Relaxed surfaces of Si6Al3Li (Pmma)

Miller indices refer to the conventional cell with roughly a = 3.9 Å, b = 3.9 Å, c = 24.3 Å. A slab's termination, or an adsorbate's site, needn't be the most stable one. Unless it was free, the lattice is the bulk crystal's, which may come from another functional.

A (001) slab (12 Al, 4 Li and 24 Si atoms), relaxed in r2SCAN with the first 22 atoms held:
40
Lattice="3.9178 0 0 0 7.7557 0 0 0 36.3999" pbc="T T F"
Si 2.938 0 11.387
Si 2.938 3.878 11.387
Si 2.938 1.939 12.742
Si 2.938 5.817 12.742
Si 0.979 1.939 14.084
Si 0.979 5.817 14.084
Si 0.979 0 15.439
Si 0.979 3.878 15.439
Si 2.938 0 16.781
Si 2.938 3.878 16.781
Si 2.938 1.939 18.136
Si 2.938 5.817 18.136
Si 0.979 1.939 19.477
Si 0.979 5.817 19.477
Si 0.979 0 20.833
Si 0.979 3.878 20.833
Si 2.938 0 22.171
Si 2.938 3.878 22.171
Si 2.938 1.939 23.534
Si 2.938 5.817 23.534
Al 0.979 1.939 25.143
Al 0.979 5.817 25.143
Li 0.979 3.315 5.945
Li 0.979 0.058 6.903
Al 2.938 2.001 7.15
Al 2.938 4.568 7.811
Si 0.979 5.764 8.619
Si 0.979 2.005 8.667
Si 0.979 0 10.001
Si 0.979 3.869 10.083
Li 2.938 0 25.209
Li 2.938 3.878 25.209
Al 0.979 0 27.189
Al 0.979 3.878 27.189
Al 2.938 1.939 27.308
Al 2.938 5.817 27.308
Al 2.938 0 29.324
Al 2.938 3.878 29.324
Al 0.979 1.939 29.371
Al 0.979 5.817 29.371
